Relaxed structures: P-4m2 Ga2AsP(001) [zincblende (100)] on I-42m Ag2ZnSnS4(001)

2 cells of Ga2AsP(001) on 1 of Ag2ZnSnS4(001), with [110] along [100]; the film is strained by −1.5% and −1.5% in the plane and +1.5% along its normal. The learned potential PET-MAD placed the film on the substrate, for up to three pairs of terminations. DFT then relaxed up to 6 Å on each side of the interface, with the rest of the substrate held and the rest of the film rigid, and the same atoms of each slab alone.

The interface (8 Ag, 8 As, 16 Ga, 8 P, 16 S, 4 Sn and 4 Zn atoms), relaxed in r2SCAN+rVV10:
64
Lattice="5.4507 0 0 0 5.4507 0 0 0 57.6" pbc="T T F"
Ag 2.716 0.005 6.634
S 1.13 1.625 7.046
S 4.308 3.839 7.041
Zn 2.724 2.728 8.432
Sn 5.448 0.004 8.491
S 4.025 1.396 9.881
S 1.421 4.066 9.88
Ag 2.725 0 11.522
Ag 0 2.725 11.522
S 1.328 1.328 13.161
S 4.122 4.122 13.161
Zn 0 0 14.56
Sn 2.725 2.725 14.56
S 4.122 1.328 15.959
S 1.328 4.122 15.959
Ag 2.725 0 17.598
Ag 0 2.725 17.598
S 1.397 1.397 19.237
S 4.054 4.054 19.237
Sn 0 0 20.636
Zn 2.725 2.725 20.636
S 4.054 1.397 22.035
S 1.397 4.054 22.035
Ag 2.725 0 23.674
Ag 0 2.725 23.674
S 1.283 1.323 25.328
S 4.146 4.102 25.328
Sn 2.716 2.71 26.712
Zn 5.441 5.436 26.733
S 4.021 1.206 28.147
S 1.408 4.211 28.145
Ag 5.443 2.706 29.579
Ga 2.715 5.431 29.847
P 1.337 1.349 31.015
P 4.091 4.059 31.015
Ga 2.715 2.703 32.355
Ga 5.44 5.428 32.363
As 4.088 1.353 33.823
As 1.341 4.052 33.822
Ga 5.441 2.701 35.285
Ga 2.715 5.427 35.261
P 1.353 1.339 36.632
P 4.078 4.064 36.632
Ga 2.715 2.701 37.993
Ga 5.441 5.427 37.993
As 4.078 1.339 39.454
As 1.353 4.064 39.454
Ga 5.441 2.701 40.914
Ga 2.715 5.427 40.914
P 1.353 1.339 42.275
P 4.078 4.064 42.275
Ga 2.715 2.701 43.636
Ga 5.441 5.427 43.636
As 4.078 1.339 45.096
As 1.353 4.064 45.096
Ga 5.441 2.701 46.556
Ga 2.715 5.427 46.556
P 1.348 1.349 47.906
P 4.087 4.06 47.905
Ga 2.718 2.705 49.296
Ga 5.44 5.433 49.296
As 3.837 1.101 50.84
As 1.598 4.312 50.84
Ga 5.444 2.706 50.966

The strained slab of P-4m2 Ga2AsP(001) [zincblende (100)] alone (8 As, 16 Ga and 8 P atoms), relaxed in r2SCAN+rVV10:
32
Lattice="5.4507 0 0 0 5.4507 0 0 0 33.6" pbc="T T F"
Ga 2.712 5.421 6.646
P 1.174 1.51 6.83
P 4.252 3.883 6.83
Ga 2.714 2.696 8.277
Ga 5.439 5.422 8.277
As 4.077 1.334 9.751
As 1.35 4.058 9.75
Ga 5.44 2.696 11.203
Ga 2.714 5.421 11.202
P 1.352 1.333 12.558
P 4.077 4.058 12.558
Ga 2.714 2.696 13.919
Ga 5.44 5.421 13.919
As 4.077 1.333 15.379
As 1.352 4.058 15.379
Ga 5.44 2.696 16.84
Ga 2.714 5.421 16.84
P 1.352 1.333 18.201
P 4.077 4.058 18.201
Ga 2.714 2.696 19.562
Ga 5.44 5.421 19.562
As 4.077 1.333 21.022
As 1.352 4.058 21.022
Ga 5.44 2.696 22.482
Ga 2.714 5.421 22.482
P 1.347 1.343 23.832
P 4.086 4.054 23.831
Ga 2.717 2.699 25.222
Ga 5.439 5.427 25.221
As 3.836 1.095 26.766
As 1.597 4.307 26.766
Ga 5.442 2.7 26.891

The interface (8 Ag, 8 As, 16 Ga, 8 P, 16 S, 4 Sn and 4 Zn atoms), relaxed in r2SCAN+rVV10:
64
Lattice="5.4507 0 0 0 5.4507 0 0 0 57.6" pbc="T T F"
Ag 2.716 0.005 6.566
S 1.13 1.625 6.977
S 4.308 3.839 6.973
Sn 5.448 0.004 8.423
Zn 2.724 2.728 8.364
S 4.025 1.396 9.813
S 1.421 4.066 9.812
Ag 2.725 0 11.453
Ag 0 2.725 11.453
S 1.328 1.328 13.093
S 4.122 4.122 13.093
Zn 0 0 14.491
Sn 2.725 2.725 14.491
S 4.122 1.328 15.89
S 1.328 4.122 15.89
Ag 2.725 0 17.529
Ag 0 2.725 17.529
S 1.397 1.397 19.169
S 4.054 4.054 19.169
Sn 0 0 20.567
Zn 2.725 2.725 20.567
S 4.054 1.397 21.966
S 1.397 4.054 21.966
Ag 2.725 0 23.605
Ag 0 2.725 23.605
S 1.272 1.314 25.259
S 4.163 4.118 25.258
Sn 2.721 2.712 26.635
Zn 5.446 5.438 26.671
S 4.014 1.182 28.101
S 1.426 4.24 28.1
Ag 5.449 2.709 29.428
Ga 2.721 5.434 29.803
As 1.311 1.386 31.088
As 4.127 4.026 31.086
Ga 2.72 2.705 32.544
Ga 5.445 5.43 32.546
P 4.09 1.349 33.907
P 1.35 4.06 33.907
Ga 5.445 2.705 35.269
Ga 2.719 5.43 35.256
As 1.357 1.342 36.716
As 4.082 4.068 36.716
Ga 2.719 2.705 38.176
Ga 5.444 5.43 38.176
P 4.082 1.342 39.537
P 1.357 4.068 39.537
Ga 5.444 2.705 40.898
Ga 2.719 5.43 40.898
As 1.357 1.342 42.359
As 4.082 4.068 42.359
Ga 2.719 2.705 43.819
Ga 5.444 5.43 43.819
P 4.082 1.342 45.18
P 1.357 4.068 45.18
Ga 5.444 2.705 46.541
Ga 2.719 5.43 46.541
As 1.359 1.346 47.987
As 4.085 4.069 47.987
Ga 2.723 2.708 49.47
Ga 5.446 5.435 49.468
P 3.909 1.17 50.913
P 1.537 4.249 50.911
Ga 0 2.708 51.034

The strained slab of P-4m2 Ga2AsP(001) [zincblende (100)] alone (8 As, 16 Ga and 8 P atoms), relaxed in r2SCAN+rVV10:
32
Lattice="5.4507 0 0 0 5.4507 0 0 0 33.6" pbc="T T F"
Ga 2.713 5.425 6.662
As 1.111 1.579 6.836
As 4.318 3.822 6.835
Ga 2.716 2.7 8.389
Ga 5.44 5.425 8.389
P 4.073 1.331 9.763
P 1.361 4.07 9.763
Ga 5.443 2.7 11.111
Ga 2.718 5.425 11.123
As 1.355 1.338 12.57
As 4.081 4.063 12.57
Ga 2.718 2.7 14.03
Ga 5.444 5.426 14.03
P 4.081 1.338 15.391
P 1.355 4.063 15.391
Ga 5.444 2.7 16.752
Ga 2.718 5.426 16.752
As 1.355 1.338 18.212
As 4.081 4.063 18.212
Ga 2.718 2.7 19.672
Ga 5.444 5.426 19.672
P 4.081 1.338 21.034
P 1.355 4.063 21.034
Ga 5.444 2.7 22.395
Ga 2.718 5.426 22.395
As 1.358 1.341 23.841
As 4.084 4.064 23.84
Ga 2.722 2.703 25.323
Ga 5.445 5.43 25.321
P 3.908 1.165 26.767
P 1.536 4.245 26.765
Ga 5.449 2.703 26.888
